Relaxed crystal structures

RhGa2 (Fm-3m), relaxed in r2SCAN:
{"group": "Fm-3m", "cell": {"a": 5.845}, "sites": [["Rh", "4a", 0, 0, 0], ["Ga", "8c", 0.25, 0.25, 0.25]]}

Ga2Si (I41/amd), relaxed in r2SCAN:
{"group": "I4_1/amd", "origin": 2, "cell": {"a": 4.289, "c": 22.199}, "sites": [["Si", "8e", 0, 0.25, 0.2841], ["Ga", "8e", 0, 0.25, 0.1213], ["Ga", "8e", 0, 0.25, 0.792]]}
